Relaxed surfaces of TiV2N (P4/nmm)

Miller indices refer to the conventional cell with roughly a = 3.0 Å, c = 10.2 Å. A slab's termination, or an adsorbate's site, needn't be the most stable one. Unless it was free, the lattice is the bulk crystal's, which may come from another functional.

A (001) slab (8 N, 8 Ti and 16 V atoms), relaxed in r2SCAN:
32
Lattice="4.2495 0 0 0 4.2773 0 0 0 33.3413" pbc="T T F"
N 1.062 0 7.307
N 3.187 2.139 7.307
Ti 3.187 0 7.499
Ti 1.062 2.139 7.499
V 1.062 0 9.341
V 3.187 2.139 9.341
V 3.187 0 10.771
V 1.062 2.139 10.771
V 1.062 0 12.252
V 3.187 2.139 12.252
V 3.187 0 13.653
V 1.062 2.139 13.653
N 3.187 0 15.625
N 1.062 2.139 15.625
Ti 1.062 0 15.658
Ti 3.187 2.139 15.658
N 1.062 0 17.716
Ti 3.187 0 17.683
Ti 1.062 2.139 17.683
N 3.187 2.139 17.716
V 1.062 0 19.689
V 3.187 2.139 19.689
V 3.187 0 21.089
V 1.062 2.139 21.089
V 1.062 0 22.57
V 3.187 2.139 22.57
V 3.187 0 24
V 1.062 2.139 24
Ti 1.062 0 25.842
Ti 3.187 2.139 25.842
N 3.187 0 26.034
N 1.062 2.139 26.034

A (110) slab (12 N, 12 Ti and 24 V atoms), relaxed in r2SCAN:
48
Lattice="4.2495 0 0 0 10.3299 0 0 0 25.3934" pbc="T T F"
N 1.062 1.027 7.307
N 3.187 9.303 7.307
V 1.062 2.984 7.383
V 3.187 4.456 7.372
V 1.062 5.874 7.372
V 3.187 7.346 7.383
Ti 3.187 0.969 7.476
Ti 1.062 9.361 7.476
V 3.187 3.027 9.446
V 1.062 7.303 9.446
Ti 1.062 1.035 9.518
N 3.187 1.031 9.502
V 1.062 4.429 9.468
V 3.187 5.9 9.468
N 1.062 9.299 9.502
Ti 3.187 9.295 9.518
N 1.062 1.044 11.645
Ti 3.187 1.019 11.614
V 1.062 3.022 11.632
V 3.187 4.427 11.619
V 1.062 5.903 11.619
V 3.187 7.308 11.632
Ti 1.062 9.311 11.614
N 3.187 9.286 11.645
N 3.187 1.044 13.749
N 1.062 9.286 13.749
Ti 1.062 1.019 13.779
V 3.187 3.022 13.761
V 1.062 4.427 13.775
V 3.187 5.903 13.775
V 1.062 7.308 13.761
Ti 3.187 9.311 13.779
N 1.062 1.031 15.891
Ti 3.187 1.035 15.875
V 1.062 3.027 15.948
V 3.187 4.429 15.925
V 1.062 5.901 15.925
V 3.187 7.303 15.948
Ti 1.062 9.295 15.875
N 3.187 9.299 15.891
Ti 1.062 0.969 17.918
Ti 3.187 9.361 17.918
V 3.187 2.984 18.01
V 1.062 4.457 18.022
V 3.187 5.873 18.022
V 1.062 7.345 18.01
N 3.187 1.027 18.087
N 1.062 9.303 18.087
